Relaxed surfaces of CoCuSb2Mg2 (P-4m2)

Miller indices refer to the conventional cell with roughly a = 4.3 Å, c = 6.0 Å. A slab's termination, or an adsorbate's site, needn't be the most stable one. Unless it was free, the lattice is the bulk crystal's, which may come from another functional.

A (112) slab (4 Co, 4 Cu, 8 Mg and 8 Sb atoms), relaxed in RPBE:
24
Lattice="6.1776 0 0 0 8.8022 0 0 0 21.0779" pbc="T T F"
Sb 4.599 8.771 7.091
Mg 1.539 8.789 7.223
Cu 3.225 2.244 7.273
Mg 1.561 4.516 7.293
Sb 4.612 4.587 7.306
Co 3.188 6.672 7.465
Cu 6.119 0.099 9.375
Sb 1.51 2.351 9.439
Co 6.123 4.469 9.425
Sb 1.518 6.598 9.373
Mg 4.611 2.291 9.477
Mg 4.639 6.682 9.532
Mg 1.55 0.083 11.546
Sb 4.599 4.415 11.639
Mg 1.522 4.474 11.601
Sb 4.607 0.167 11.705
Co 3.035 2.296 11.653
Cu 3.03 6.666 11.703
Co 0.099 0.093 13.613
Sb 1.524 2.179 13.772
Mg 4.65 2.25 13.785
Cu 0.136 4.521 13.805
Mg 4.628 6.778 13.855
Sb 1.51 6.796 13.987

A (112) slab with H added as an adsorbate (4 Co, 4 Cu, 1 H, 8 Mg and 8 Sb atoms), relaxed in RPBE with the first 12 atoms held:
25
Lattice="6.1776 0 0 0 8.8022 0 0 0 21.0779" pbc="T T F"
Sb 4.599 8.771 5.841
Cu 3.225 2.244 6.023
Mg 1.561 4.516 6.043
Mg 1.539 8.789 5.973
Sb 4.612 4.587 6.056
Co 3.188 6.672 6.215
Cu 6.119 0.099 8.125
Sb 1.518 6.598 8.123
Mg 4.611 2.291 8.227
Sb 1.51 2.351 8.189
Co 6.123 4.469 8.175
Mg 4.639 6.682 8.282
Mg 1.494 0.074 10.371
Sb 4.586 0.183 10.402
Co 3.027 2.281 10.384
Sb 4.586 4.408 10.385
Mg 1.526 4.489 10.355
Cu 3.047 6.689 10.463
Co 6.13 0.142 12.517
Sb 1.477 2.217 12.487
Cu 0.085 4.56 12.518
Mg 4.554 2.193 12.606
Sb 1.46 6.822 12.698
Mg 4.547 6.916 12.702
H 4.83 0.177 13.403

A (112) slab with H added as an adsorbate (4 Co, 4 Cu, 1 H, 8 Mg and 8 Sb atoms), relaxed in RPBE with the first 12 atoms held:
25
Lattice="6.1776 0 0 0 8.8022 0 0 0 21.0779" pbc="T T F"
Sb 4.599 8.771 5.841
Cu 3.225 2.244 6.023
Mg 1.561 4.516 6.043
Mg 1.539 8.789 5.973
Sb 4.612 4.587 6.056
Co 3.188 6.672 6.215
Cu 6.119 0.099 8.125
Sb 1.518 6.598 8.123
Mg 4.611 2.291 8.227
Sb 1.51 2.351 8.189
Co 6.123 4.469 8.175
Mg 4.639 6.682 8.282
Mg 1.517 0.065 10.318
Sb 4.577 4.407 10.296
Co 3.024 2.305 10.397
Sb 4.571 0.176 10.5
Mg 1.425 4.479 10.476
Cu 3.029 6.647 10.465
Co 0.037 0.086 12.384
Sb 1.469 2.176 12.474
Mg 4.556 2.42 12.651
Mg 4.559 6.613 12.694
Sb 1.457 6.771 12.697
Cu 0.023 4.501 12.786
H 4.818 4.302 13.611
